Relaxed structures from a DFT study of the reaction C6H6* → cyclo[CCHCHCHCHCH]* + H* on Si-terminated tetragonal MoSi2(112) precovered with 16.9 Si per nm²

They can include metastable forms and reference structures, such as a clean host or a free molecule. Learned potentials proposed many of the starting structures, and made any amorphous part.

A slab (Mo24Si81), relaxed in rev-vdW-DF2 with the first 48 atoms held:
105
Lattice="12.8556 0 0 -3.222 9.6417 0 0 0 30" pbc="T T F"
Si 3.178 3.18 6
Si 9.606 3.18 6
Si -0.039 6.394 6
Si 6.389 6.394 6
Si 3.172 9.608 6
Si 9.6 9.608 6
Si 5.609 2.397 6.673
Si 12.036 2.397 6.673
Si 2.392 5.611 6.673
Si 8.82 5.611 6.673
Si -0.825 8.825 6.673
Si 5.603 8.825 6.673
Mo 1.581 1.583 7.321
Mo 8.009 1.583 7.321
Mo 4.793 4.797 7.321
Mo 11.22 4.797 7.321
Mo 1.576 8.011 7.321
Mo 8.004 8.011 7.321
Si 3.982 0.769 7.968
Si 10.41 0.769 7.968
Si 0.765 3.983 7.968
Si 7.193 3.983 7.968
Si 3.977 7.197 7.968
Si 10.404 7.197 7.968
Si 3.196 3.199 8.641
Si 9.624 3.199 8.641
Si -0.02 6.413 8.641
Si 6.407 6.413 8.641
Si 3.191 9.627 8.641
Si 9.619 9.627 8.641
Mo 5.597 2.385 9.289
Mo 12.024 2.385 9.289
Mo 2.38 5.599 9.289
Mo 8.808 5.599 9.289
Mo -0.836 8.813 9.289
Mo 5.591 8.813 9.289
Si 1.57 1.571 9.937
Si 7.997 1.571 9.937
Si 4.781 4.785 9.937
Si 11.209 4.785 9.937
Si 1.564 7.999 9.937
Si 7.992 7.999 9.937
Si 4 0.787 10.609
Si 10.428 0.787 10.609
Si 0.784 4.001 10.609
Si 7.212 4.001 10.609
Si 3.995 7.215 10.609
Si 10.423 7.215 10.609
Mo 3.177 3.2 11.301
Mo 9.605 3.184 11.281
Mo -0.02 6.384 11.281
Mo 6.415 6.42 11.307
Mo 3.176 9.626 11.258
Mo 9.628 9.632 11.312
Si 5.586 2.418 11.886
Si 12.018 2.398 11.911
Si 2.365 5.589 11.926
Si -0.832 8.799 11.914
Si 5.606 8.813 11.925
Si 8.823 5.587 12.011
Si 1.589 8.026 12.367
Si 1.636 1.584 12.529
Si 8.014 8.076 12.529
Si 8.013 1.588 12.601
Si 4.785 4.838 12.616
Si 11.132 4.77 12.75
Mo 4.065 0.734 13.216
Mo 10.408 0.818 13.223
Mo 7.111 3.98 13.221
Mo 3.948 7.27 13.196
Mo 0.796 3.93 13.306
Mo -2.333 7.267 13.266
Si 0.017 6.329 13.841
Si 3.209 9.629 13.767
Si 9.43 3.142 13.881
Si 3.203 3.206 13.873
Si 6.661 6.419 13.855
Si 9.618 9.611 13.902
Si 5.912 2.176 14.637
Si 11.615 2.931 14.577
Si 2.874 5.444 14.592
Si -0.785 8.987 14.565
Si 5.363 9.242 14.661
Si 1.743 7.881 14.752
Si 8.673 7.383 15.031
Si 1.122 1.95 15.123
Si 5.982 4.615 15.495
Si 4.989 6.806 15.589
Si 7.761 9.617 15.604
Si 3.45 1.565 15.664
Si -1.66 6.406 15.71
Si 8.153 3.737 15.885
Si 0.403 4.865 15.883
Si -0.678 8.348 16.824
Si 6.828 1.983 16.862
Si 11.648 3.43 16.939
Si 2.457 5.598 16.941
Si 4.105 9.315 16.901
Si -0.343 1.209 16.95
Si 4.709 3.17 16.985
Si 9.781 5.017 17.048
Si 6.292 8.236 17.009
Si 1.925 8.024 17.087
Si 8.701 7.171 17.435
Si -2.612 8.953 18.111
